Relaxed surfaces of Cu3In (P63/mmc)

Miller indices refer to the conventional cell with roughly a = 5.4 Å, c = 4.3 Å. A slab's termination, or an adsorbate's site, needn't be the most stable one. Unless it was free, the lattice is the bulk crystal's, which may come from another functional.

A (0001) slab (12 Cu and 4 In atoms), relaxed in RPBE:
16
Lattice="5.6007 0 0 -2.8004 4.8504 0 0 0 20.9491" pbc="T T F"
In 0 3.234 6.839
Cu 1.339 0.773 7.211
Cu 4.262 0.773 7.211
Cu 2.8 3.304 7.211
Cu 0 1.534 9.349
Cu -1.472 4.083 9.349
Cu 1.472 4.083 9.349
In 2.8 1.617 9.407
In 0 3.234 11.542
Cu 1.329 0.767 11.601
Cu 4.272 0.767 11.601
Cu 2.8 3.316 11.601
Cu 0 1.546 13.738
Cu -1.461 4.077 13.738
Cu 1.461 4.077 13.738
In 2.8 1.617 14.11

A (0001) slab with S added as an adsorbate (12 Cu, 4 In and 1 S atoms), relaxed in RPBE with the first 8 atoms held:
17
Lattice="5.6007 0 0 -2.8004 4.8504 0 0 0 20.9491" pbc="T T F"
In 0 3.234 5.589
Cu 1.339 0.773 5.961
Cu 4.262 0.773 5.961
Cu 2.8 3.304 5.961
Cu 0 1.534 8.099
Cu -1.472 4.083 8.099
Cu 1.472 4.083 8.099
In 2.8 1.617 8.157
Cu 1.282 0.74 10.336
Cu 4.319 0.74 10.336
In 0 3.234 10.288
Cu 2.8 3.371 10.336
Cu 0 1.515 12.543
Cu -1.489 4.093 12.543
Cu 1.489 4.093 12.543
In 2.8 1.617 12.597
S 0 3.234 14.034

A (0001) slab with S added as an adsorbate (12 Cu, 4 In and 1 S atoms), relaxed in RPBE with the first 8 atoms held:
17
Lattice="5.6007 0 0 -2.8004 4.8504 0 0 0 20.9491" pbc="T T F"
In 0 3.234 5.589
Cu 1.339 0.773 5.961
Cu 4.262 0.773 5.961
Cu 2.8 3.304 5.961
Cu 0 1.534 8.099
Cu -1.472 4.083 8.099
Cu 1.472 4.083 8.099
In 2.8 1.617 8.157
Cu 4.312 0.771 10.345
In -0.007 3.23 10.251
Cu 2.824 3.349 10.345
Cu 1.326 0.766 10.39
Cu 1.485 4.091 12.38
Cu 0.147 1.572 12.539
Cu -1.366 4.192 12.539
In 2.859 1.651 12.713
S -0.901 2.714 14.183
